Relaxed structures: Im-3m V(100) on Pm-3m SrHg(100)

9 cells of V(100) on 5 of SrHg(100), with [010] along [012]; the film is strained by −1.2% and −1.2% in the plane and +1.3% along its normal. The learned potential PET-MAD placed the film on the substrate, for up to three pairs of terminations. DFT then relaxed up to 6 Å on each side of the interface, with the rest of the substrate held and the rest of the film rigid, and the same atoms of each slab alone.

The interface (Hg15Sr15V72), relaxed in r2SCAN+rVV10:
102
Lattice="3.9486 7.8972 0 -7.8972 3.9486 0 0 0 35.84" pbc="T T F"
Sr -3.948 3.946 7.033
Sr 0.001 3.946 7.033
Sr -3.948 7.894 7.033
Sr 0.001 7.894 7.033
Sr -3.948 11.843 7.033
Hg -1.974 1.975 8.893
Hg -5.922 5.923 8.893
Hg -1.974 5.923 8.893
Hg 1.975 5.923 8.893
Hg -1.974 9.872 8.893
Sr -7.896 3.947 10.92
Sr -3.948 3.947 10.92
Sr 0.001 3.947 10.92
Sr -3.948 7.896 10.92
Sr 0.001 7.896 10.92
Hg -1.891 2.045 12.823
Hg 2.026 5.856 12.759
Hg -2.061 5.906 12.957
Hg -5.968 5.954 12.964
Hg -2.043 9.9 12.97
Sr 0.103 7.87 14.417
Sr -3.888 4.049 14.994
Sr -3.902 11.775 15.011
Sr -4.33 8.086 15.111
Sr -0.216 3.687 15.201
Hg -1.684 9.699 16.237
Hg -1.968 6.363 16.256
Hg -2.217 1.135 16.882
Hg -5.876 5.808 16.894
Hg 0.99 6.095 16.895
V -5.499 3.588 18.525
V -3.674 6.593 18.501
V -0.478 8.138 18.472
V -2.837 9.128 18.537
V -0.097 1.522 18.641
V -2.813 3.018 18.649
V 1.597 4.024 18.63
V -1.238 5.341 18.641
V 2.947 6.698 18.571
V -5.949 5.951 19.944
V 0.7 6.04 19.945
V 1.882 8.696 19.92
V -0.65 3.401 20.033
V -3.38 4.682 20.042
V -1.991 7.245 20.103
V -4.62 8.593 20.085
V -0.757 9.928 20.072
V -3.363 11.3 20.067
V -0.074 1.451 21.492
V -2.667 2.717 21.517
V -5.381 4.027 21.539
V 1.312 4.024 21.499
V -1.28 5.315 21.533
V -3.981 6.577 21.53
V 2.543 6.698 21.476
V -0.01 7.969 21.491
V -2.727 9.257 21.566
V -0.688 3.375 23.043
V -5.968 5.983 23.043
V 0.626 6.013 23.023
V -4.651 8.612 23.047
V 1.91 8.643 23.015
V -3.375 11.273 23.047
V -3.344 4.67 23.053
V -2.014 7.291 23.057
V -0.716 9.942 23.055
V -0.058 1.384 24.519
V -2.69 2.7 24.519
V -5.323 4.016 24.519
V 1.258 4.016 24.519
V -1.374 5.332 24.519
V -4.007 6.649 24.519
V 2.574 6.649 24.519
V -0.058 7.965 24.519
V -2.69 9.281 24.519
V -0.717 3.356 26.061
V -3.349 4.672 26.061
V -5.981 5.989 26.061
V 0.6 5.989 26.061
V -2.033 7.305 26.061
V -4.665 8.621 26.061
V 1.916 8.621 26.061
V -0.717 9.937 26.061
V -3.349 11.253 26.061
V -0.059 1.378 27.571
V -2.691 2.694 27.571
V -5.324 4.01 27.571
V 1.257 4.01 27.571
V -1.375 5.326 27.571
V -4.007 6.643 27.571
V 2.574 6.643 27.571
V -0.059 7.959 27.571
V -2.691 9.275 27.571
V -0.719 3.347 28.935
V -3.352 4.663 28.935
V -5.984 5.98 28.935
V 0.597 5.98 28.935
V -2.036 7.296 28.935
V -4.668 8.612 28.935
V 1.913 8.612 28.935
V -0.719 9.928 28.935
V -3.352 11.245 28.935

The strained slab of Im-3m V(100) alone (V72), relaxed in r2SCAN+rVV10:
72
Lattice="3.9486 7.8972 0 -7.8972 3.9486 0 0 0 24" pbc="T T F"
V -0.029 1.404 6.883
V -2.661 2.72 6.883
V -5.294 4.036 6.883
V 1.287 4.036 6.883
V -1.345 5.353 6.883
V -3.977 6.669 6.883
V 2.604 6.669 6.883
V -0.029 7.985 6.883
V -2.661 9.301 6.883
V -0.685 3.382 8.22
V -3.318 4.699 8.22
V -5.95 6.015 8.22
V 0.631 6.015 8.22
V -2.002 7.331 8.22
V -4.634 8.647 8.22
V 1.947 8.647 8.22
V -0.685 9.963 8.22
V -3.318 11.28 8.22
V -0.026 1.41 9.711
V -2.659 2.726 9.711
V -5.291 4.042 9.711
V 1.29 4.042 9.711
V -1.343 5.358 9.711
V -3.975 6.674 9.711
V 2.606 6.674 9.711
V -0.026 7.991 9.711
V -2.659 9.307 9.711
V -0.684 3.386 11.268
V -3.316 4.702 11.268
V -5.948 6.019 11.268
V 0.633 6.019 11.268
V -2 7.335 11.268
V -4.632 8.651 11.268
V 1.949 8.651 11.268
V -0.684 9.967 11.268
V -3.316 11.284 11.268
V -0.025 1.413 12.731
V -2.657 2.729 12.731
V -5.29 4.045 12.731
V 1.292 4.045 12.731
V -1.341 5.362 12.731
V -3.973 6.678 12.731
V 2.608 6.678 12.731
V -0.025 7.994 12.731
V -2.657 9.31 12.731
V -0.683 3.385 14.272
V -3.316 4.702 14.272
V -5.948 6.018 14.272
V 0.633 6.018 14.272
V -1.999 7.334 14.272
V -4.632 8.65 14.272
V 1.949 8.65 14.272
V -0.683 9.966 14.272
V -3.316 11.283 14.272
V -0.025 1.407 15.782
V -2.658 2.723 15.782
V -5.29 4.039 15.782
V 1.291 4.039 15.782
V -1.342 5.356 15.782
V -3.974 6.672 15.782
V 2.607 6.672 15.782
V -0.026 7.988 15.782
V -2.658 9.304 15.782
V -0.686 3.377 17.147
V -3.318 4.693 17.147
V -5.951 6.009 17.147
V 0.63 6.009 17.147
V -2.002 7.325 17.147
V -4.635 8.641 17.147
V 1.946 8.641 17.147
V -0.686 9.958 17.147
V -3.319 11.274 17.147

The interface (Hg15Sr15V72), relaxed in r2SCAN+rVV10:
102
Lattice="3.9486 7.8972 0 -7.8972 3.9486 0 0 0 35.84" pbc="T T F"
Hg -1.974 1.969 6.562
Hg -5.923 5.918 6.562
Hg -1.974 5.918 6.562
Hg 1.974 5.918 6.562
Hg -1.974 9.866 6.562
Sr -3.949 3.946 8.435
Sr -0.001 3.946 8.435
Sr -3.949 7.895 8.435
Sr 0 7.895 8.435
Sr 3.948 7.895 8.435
Hg -1.973 1.978 10.382
Hg -5.922 5.926 10.382
Hg -1.973 5.926 10.382
Hg 1.975 5.926 10.382
Hg -1.973 9.875 10.382
Sr -3.949 3.951 12.345
Sr -0.009 3.974 12.374
Sr -3.97 7.89 12.376
Sr 0.022 7.909 12.374
Sr -3.939 11.828 12.376
Hg -1.91 1.953 14.3
Hg -5.988 5.953 14.302
Hg -1.952 5.989 14.3
Hg -2.003 9.809 14.302
Hg 1.977 5.922 14.43
Sr -3.955 3.949 16.076
Sr 0.084 8.001 16.348
Sr -0.112 4.033 16.354
Sr -4.025 7.789 16.364
Sr -3.848 11.771 16.361
V 1.954 5.948 19.038
V -3.374 2.163 19.058
V -5.777 3.358 19.052
V -2.171 4.602 19.061
V -4.617 5.778 19.055
V -0.944 0.949 19.154
V 0.851 3.072 19.174
V -0.952 7.06 19.168
V -3.071 8.854 19.154
V -0.002 5.231 20.382
V 1.217 7.907 20.387
V -5.22 7.955 20.382
V -3.998 10.638 20.385
V -1.348 2.699 20.529
V -6.607 5.266 20.525
V -2.696 6.619 20.52
V -1.314 9.258 20.535
V -3.971 3.987 20.584
V 1.948 5.957 21.869
V -0.72 0.679 21.961
V -3.346 1.969 22.027
V 0.673 3.343 21.96
V -5.988 3.369 22.025
V -1.952 4.611 22.021
V -4.59 6.006 22.02
V -0.664 7.237 21.958
V -3.329 8.63 21.964
V -1.337 2.664 23.521
V -6.597 5.308 23.518
V -0.008 5.288 23.482
V -2.644 6.616 23.518
V -5.269 7.945 23.48
V 1.283 7.922 23.483
V -1.339 9.254 23.521
V -3.98 10.582 23.482
V -3.966 3.987 23.565
V -0.673 0.694 24.975
V -3.305 2.01 24.975
V -5.938 3.326 24.975
V 0.643 3.326 24.975
V -1.989 4.643 24.975
V -4.621 5.959 24.975
V 1.96 5.959 24.975
V -0.673 7.275 24.975
V -3.305 8.591 24.975
V -1.331 2.666 26.516
V -3.964 3.982 26.516
V -6.596 5.299 26.516
V -0.015 5.299 26.516
V -2.648 6.615 26.516
V -5.28 7.931 26.516
V 1.301 7.931 26.516
V -1.331 9.247 26.516
V -3.964 10.563 26.516
V -0.674 0.688 28.026
V -3.306 2.004 28.026
V -5.939 3.32 28.026
V 0.642 3.32 28.026
V -1.99 4.636 28.026
V -4.622 5.953 28.026
V 1.959 5.953 28.026
V -0.674 7.269 28.026
V -3.306 8.585 28.026
V -1.334 2.657 29.391
V -3.967 3.974 29.391
V -6.599 5.29 29.391
V -0.018 5.29 29.391
V -2.65 6.606 29.391
V -5.283 7.922 29.391
V 1.298 7.922 29.391
V -1.334 9.239 29.391
V -3.967 10.555 29.391
